Relaxed structures: F-43m AlAs(110) on R-3 CaPtF6(01-12)

5 cells of AlAs(110) on 4 of CaPtF6(01-12), with [001] along [01-1-1]; the film is strained by +1.9% and +1.2% in the plane and −0.8% along its normal. The learned potential PET-MAD placed the film on the substrate, for up to three pairs of terminations. DFT then relaxed up to 6 Å on each side of the interface, with the rest of the substrate held and the rest of the film rigid, and the same atoms of each slab alone.

The interface (45 Al, 45 As, 20 Ca, 120 F and 20 Pt atoms), relaxed in r2SCAN+rVV10:
250
Lattice="0 5.7775 0 -20.2702 0 0 0 0 50.4" pbc="T T F"
F -16.806 0.218 7.17
F -11.739 0.218 7.17
F -6.671 0.218 7.17
F -1.604 0.218 7.17
F -19.205 0.809 8.239
F -14.137 0.809 8.239
F -9.07 0.809 8.239
F -4.002 0.809 8.239
F -18.386 3.914 8.187
F -13.318 3.914 8.187
F -8.251 3.914 8.187
F -3.183 3.914 8.187
Pt -17.645 5.602 8.834
Pt -12.578 5.602 8.834
Pt -7.51 5.602 8.834
Pt -2.443 5.602 8.834
Ca -20.13 2.684 8.962
Ca -15.062 2.684 8.962
Ca -9.995 2.684 8.962
Ca -4.927 2.684 8.962
F -16.088 4.605 9.416
F -11.02 4.605 9.416
F -5.953 4.605 9.416
F -0.885 4.605 9.416
F -16.922 1.51 9.477
F -11.855 1.51 9.477
F -6.787 1.51 9.477
F -1.72 1.51 9.477
F -18.488 5.184 10.573
F -13.42 5.184 10.573
F -8.353 5.184 10.573
F -3.285 5.184 10.573
F -19.385 2.327 10.996
F -14.318 2.327 10.996
F -9.25 2.327 10.996
F -4.182 2.327 10.996
F -16.749 2.965 12.029
F -11.681 2.965 12.029
F -6.614 2.965 12.029
F -1.546 2.965 12.029
F -15.912 0.303 12.069
F -10.844 0.303 12.069
F -5.777 0.303 12.069
F -0.709 0.303 12.069
Pt -15.203 1.999 12.695
Pt -10.135 1.999 12.695
Pt -5.067 1.999 12.695
Pt 0 1.999 12.695
Ca -17.736 4.888 12.695
Ca -12.669 4.888 12.695
Ca -7.601 4.888 12.695
Ca -2.534 4.888 12.695
F -19.562 3.704 13.314
F -14.494 3.704 13.314
F -9.427 3.704 13.314
F -4.359 3.704 13.314
F -18.706 1.044 13.354
F -13.639 1.044 13.354
F -8.571 1.044 13.354
F -3.504 1.044 13.354
F -16.058 1.666 14.412
F -10.991 1.666 14.412
F -5.923 1.666 14.412
F -0.856 1.666 14.412
F -16.881 4.555 14.762
F -11.813 4.555 14.762
F -6.746 4.555 14.762
F -1.678 4.555 14.762
F -19.3 5.176 15.82
F -14.233 5.176 15.82
F -9.165 5.176 15.82
F -4.098 5.176 15.82
F -18.445 2.516 15.861
F -13.377 2.516 15.861
F -8.31 2.516 15.861
F -3.242 2.516 15.861
Ca -15.203 1.333 16.479
Ca -10.135 1.333 16.479
Ca -5.067 1.333 16.479
Ca 0 1.333 16.479
Pt -17.736 4.221 16.479
Pt -12.669 4.221 16.479
Pt -7.601 4.221 16.479
Pt -2.534 4.221 16.479
F -17.028 0.149 17.098
F -11.961 0.149 17.098
F -6.893 0.149 17.098
F -1.825 0.149 17.098
F -16.172 3.267 17.139
F -11.105 3.267 17.139
F -6.037 3.267 17.139
F -0.97 3.267 17.139
F -18.592 3.888 18.197
F -13.525 3.888 18.197
F -8.457 3.888 18.197
F -3.389 3.888 18.197
F -19.415 1 18.547
F -14.347 1 18.547
F -9.279 1 18.547
F -4.212 1 18.547
F -16.767 1.621 19.604
F -11.699 1.621 19.604
F -6.631 1.621 19.604
F -1.564 1.621 19.604
F -15.911 4.739 19.645
F -10.843 4.739 19.645
F -5.776 4.739 19.645
F -0.708 4.739 19.645
Pt -10.14 0.68 20.223
Ca -2.574 3.548 20.243
Ca -17.75 3.554 20.22
Ca -12.641 3.555 20.243
Pt -15.191 0.661 20.254
Pt -5.072 0.651 20.259
Pt -0.006 0.662 20.262
Ca -7.567 3.577 20.446
F -9.421 2.368 20.795
F -19.547 2.346 20.909
F -14.441 2.341 20.872
F -4.386 2.358 20.895
F -13.643 5.477 20.914
F -3.501 5.489 20.905
F -8.53 5.634 20.884
F -18.737 5.478 20.979
F -10.949 0.294 21.944
F -5.865 0.193 21.977
F -15.964 0.318 21.996
F -0.805 0.333 21.993
F -11.469 3.159 22.181
F -16.69 3.268 22.181
F -1.866 3.321 22.333
F -8.145 3.903 22.55
F -13.092 1.269 23.389
Ca -9.387 5.431 23.443
F -17.89 1.213 23.527
F -5.872 2.408 23.495
F -18.928 3.794 23.483
F -13.627 4.018 23.537
F -3.029 1.384 23.788
Ca -19.758 0.062 23.851
Ca -14.827 0.07 23.957
Pt -12.111 2.854 23.959
Pt -17.244 2.983 24.003
F -3.681 4.152 24.055
Ca -5.041 0.333 24.165
Pt -2.096 3.038 24.224
F -10.574 1.728 24.284
F -7.889 0.939 24.367
F -0.471 1.98 24.378
F -15.54 2.191 24.449
F -11.1 4.412 24.525
F -16.665 4.747 24.527
F -1.143 4.664 24.638
Pt -7.259 2.767 24.807
F -6.498 4.576 25.173
F -4.74 2.124 25.813
F -12.901 2.69 25.809
F -17.719 2.744 25.919
F -8.83 3.001 26.129
F -2.032 2.752 26.205
As -19.357 0.278 27.014
As -15.182 0.379 27.043
As -11.077 0.299 27.075
As -3.034 5.726 27.138
Al -17.322 1.615 27.315
Al -13.09 1.661 27.301
Al -1.214 1.534 27.35
Al -4.778 1.554 27.413
Al -9.205 1.802 27.368
As -7.06 0.598 27.673
Al -19.295 4.676 29.041
Al -15.204 4.725 29.039
As -17.236 3.275 29.135
As -13.162 3.301 29.139
Al -11.163 4.777 29.123
As -5.032 3.187 29.239
As -0.998 3.162 29.205
Al -7.088 4.526 29.236
Al -2.981 4.613 29.225
As -9.179 3.277 29.317
As -19.235 0.295 31.128
As -15.209 0.332 31.126
Al -17.233 1.783 31.123
Al -13.21 1.806 31.123
As -3.017 0.319 31.196
As -11.186 0.351 31.188
As -7.097 0.364 31.17
Al -9.166 1.741 31.203
Al -5.032 1.732 31.195
Al -0.966 1.733 31.18
As -17.23 3.22 33.149
As -13.176 3.22 33.149
As -9.122 3.22 33.149
As -5.068 3.22 33.149
As -1.014 3.22 33.149
Al -19.257 4.65 33.148
Al -15.203 4.65 33.148
Al -11.149 4.65 33.148
Al -7.095 4.65 33.148
Al -3.041 4.65 33.148
As -19.257 0.332 35.136
As -15.203 0.332 35.136
As -11.149 0.332 35.136
As -7.095 0.332 35.136
As -3.041 0.332 35.136
Al -17.23 1.761 35.135
Al -13.176 1.761 35.135
Al -9.122 1.761 35.135
Al -5.067 1.761 35.135
Al -1.014 1.761 35.135
As -17.23 3.22 37.122
As -13.176 3.22 37.122
As -9.122 3.22 37.122
As -5.068 3.22 37.122
As -1.014 3.22 37.122
Al -19.257 4.65 37.122
Al -15.203 4.65 37.122
Al -11.149 4.65 37.122
Al -7.095 4.65 37.122
Al -3.041 4.65 37.122
As -19.255 0.305 39.124
As -15.201 0.305 39.124
As -11.147 0.305 39.124
As -7.093 0.305 39.124
As -3.039 0.305 39.124
Al -17.227 1.749 39.091
Al -13.173 1.749 39.091
Al -9.119 1.749 39.091
Al -5.065 1.749 39.091
Al -1.011 1.749 39.091
As -17.23 3.236 41.082
As -13.176 3.236 41.082
As -9.122 3.236 41.082
As -5.068 3.236 41.082
As -1.014 3.236 41.082
Al -19.255 4.665 41.179
Al -15.201 4.665 41.179
Al -11.147 4.665 41.179
Al -7.093 4.665 41.179
Al -3.039 4.665 41.179
Al -17.233 1.34 42.6
Al -13.179 1.34 42.6
Al -9.125 1.34 42.6
Al -5.071 1.34 42.6
Al -1.017 1.34 42.6
As -19.261 0.184 43.266
As -15.207 0.184 43.266
As -11.153 0.184 43.266
As -7.099 0.184 43.266
As -3.045 0.184 43.266

The strained slab of F-43m AlAs(110) alone (45 Al and 45 As atoms), relaxed in r2SCAN+rVV10:
90
Lattice="0 5.7775 0 -20.2702 0 0 0 0 30.24" pbc="T T F"
As -19.368 0.224 6.993
As -15.314 0.224 6.993
As -11.261 0.224 6.993
As -7.207 0.224 6.993
As -3.153 0.224 6.993
Al -17.341 1.382 7.658
Al -13.287 1.382 7.657
Al -9.234 1.382 7.657
Al -5.18 1.382 7.658
Al -1.125 1.382 7.658
Al -19.363 4.709 9.079
Al -15.309 4.709 9.078
Al -11.255 4.709 9.078
Al -7.202 4.709 9.078
Al -3.148 4.709 9.078
As -17.337 3.277 9.175
As -13.284 3.277 9.174
As -9.23 3.277 9.174
As -5.176 3.277 9.175
As -1.121 3.277 9.175
As -19.363 0.355 11.132
As -15.309 0.355 11.132
As -11.255 0.355 11.132
As -7.201 0.355 11.132
As -3.147 0.355 11.132
Al -17.335 1.795 11.163
Al -13.281 1.795 11.162
Al -9.227 1.795 11.162
Al -5.173 1.795 11.163
Al -1.119 1.795 11.163
As -17.338 3.267 13.129
As -13.284 3.267 13.129
As -9.23 3.267 13.129
As -5.176 3.267 13.129
As -1.121 3.267 13.129
Al -19.365 4.697 13.129
Al -15.31 4.697 13.129
Al -11.257 4.697 13.129
Al -7.202 4.697 13.129
Al -3.148 4.697 13.129
As -19.365 0.378 15.116
As -15.311 0.378 15.116
As -11.257 0.378 15.116
As -7.203 0.378 15.116
As -3.148 0.378 15.116
Al -17.338 1.808 15.116
Al -13.284 1.808 15.116
Al -9.229 1.808 15.116
Al -5.175 1.808 15.116
Al -1.121 1.808 15.116
As -17.338 3.267 17.103
As -13.284 3.267 17.103
As -9.23 3.267 17.103
As -5.176 3.267 17.103
As -1.121 3.267 17.103
Al -19.365 4.697 17.103
Al -15.31 4.697 17.103
Al -11.257 4.697 17.103
Al -7.202 4.697 17.103
Al -3.148 4.697 17.103
As -19.363 0.352 19.104
As -15.309 0.352 19.104
As -11.255 0.352 19.104
As -7.201 0.352 19.104
As -3.147 0.352 19.104
Al -17.335 1.795 19.072
Al -13.281 1.795 19.072
Al -9.227 1.795 19.072
Al -5.173 1.795 19.072
Al -1.119 1.795 19.072
As -17.338 3.282 21.063
As -13.284 3.282 21.063
As -9.23 3.282 21.063
As -5.176 3.282 21.063
As -1.122 3.282 21.063
Al -19.363 4.711 21.16
Al -15.309 4.711 21.16
Al -11.255 4.711 21.16
Al -7.201 4.711 21.16
Al -3.147 4.711 21.16
Al -17.341 1.386 22.581
Al -13.287 1.386 22.581
Al -9.233 1.386 22.581
Al -5.179 1.386 22.581
Al -1.125 1.386 22.581
As -19.369 0.23 23.247
As -15.315 0.23 23.247
As -11.261 0.23 23.247
As -7.207 0.23 23.247
As -3.153 0.23 23.247
